Relaxed crystal structures

UMn2P2 (I4/mmm), relaxed in r2SCAN:
{"group": "I4/mmm", "cell": {"a": 3.846, "c": 10.746}, "sites": [["U", "2a", 0, 0, 0], ["Mn", "4d", 0, 0.5, 0.25], ["P", "4e", 0, 0, 0.3773]]}

ThMn2P2 (P21/m), relaxed in r2SCAN:
{"group": "P2_1/m", "cell": {"a": 4.129, "b": 4.117, "c": 9.534, "beta": 91.16}, "sites": [["Th", "2e", 0.2439, 0.25, 0.2637], ["Mn", "2e", 0.1963, 0.25, 0.5979], ["Mn", "2e", 0.7539, 0.25, 0], ["P", "2e", 0.2446, 0.25, 0.8481], ["P", "2e", 0.6984, 0.25, 0.4974]]}

PaMn2P2 (Pnma), relaxed in r2SCAN:
{"group": "Pnma", "cell": {"a": 8.978, "b": 3.717, "c": 9.947}, "sites": [["Pa", "4c", 0.2553, 0.25, 0.8003], ["Mn", "4c", 0.045, 0.25, 0.0943], ["Mn", "4c", 0.4247, 0.75, 0.0395], ["P", "4c", 0.4779, 0.25, 0.1841], ["P", "4c", 0.1745, 0.75, 0.023]]}

PaMn2P2 (Pnma), relaxed in PBE:
{"group": "Pnma", "cell": {"a": 8.615, "b": 3.649, "c": 9.868}, "sites": [["Pa", "4c", 0.2522, 0.25, 0.8107], ["Mn", "4c", 0.0366, 0.25, 0.0954], ["Mn", "4c", 0.4356, 0.75, 0.0356], ["P", "4c", 0.4696, 0.25, 0.184], ["P", "4c", 0.1766, 0.75, 0.0357]]}

UMn2P2 (Pnma), relaxed in r2SCAN:
{"group": "Pnma", "cell": {"a": 9.271, "b": 3.759, "c": 9.993}, "sites": [["U", "4c", 0.2554, 0.25, 0.8055], ["Mn", "4c", 0.0409, 0.25, 0.0962], ["Mn", "4c", 0.4168, 0.75, 0.0399], ["P", "4c", 0.48, 0.25, 0.1801], ["P", "4c", 0.1725, 0.75, 0.0223]]}

UMn2P2 (Pnma), relaxed in PBE:
{"group": "Pnma", "cell": {"a": 8.588, "b": 3.622, "c": 9.86}, "sites": [["U", "4c", 0.2541, 0.25, 0.8062], ["Mn", "4c", 0.0386, 0.25, 0.0961], ["Mn", "4c", 0.436, 0.75, 0.0355], ["P", "4c", 0.4697, 0.25, 0.1847], ["P", "4c", 0.1781, 0.75, 0.0316]]}

UMn2P2 (I4/mmm), relaxed in PBE:
{"group": "I4/mmm", "cell": {"a": 3.905, "c": 9.149}, "sites": [["U", "2a", 0, 0, 0], ["Mn", "4d", 0, 0.5, 0.25], ["P", "4e", 0, 0, 0.3684]]}
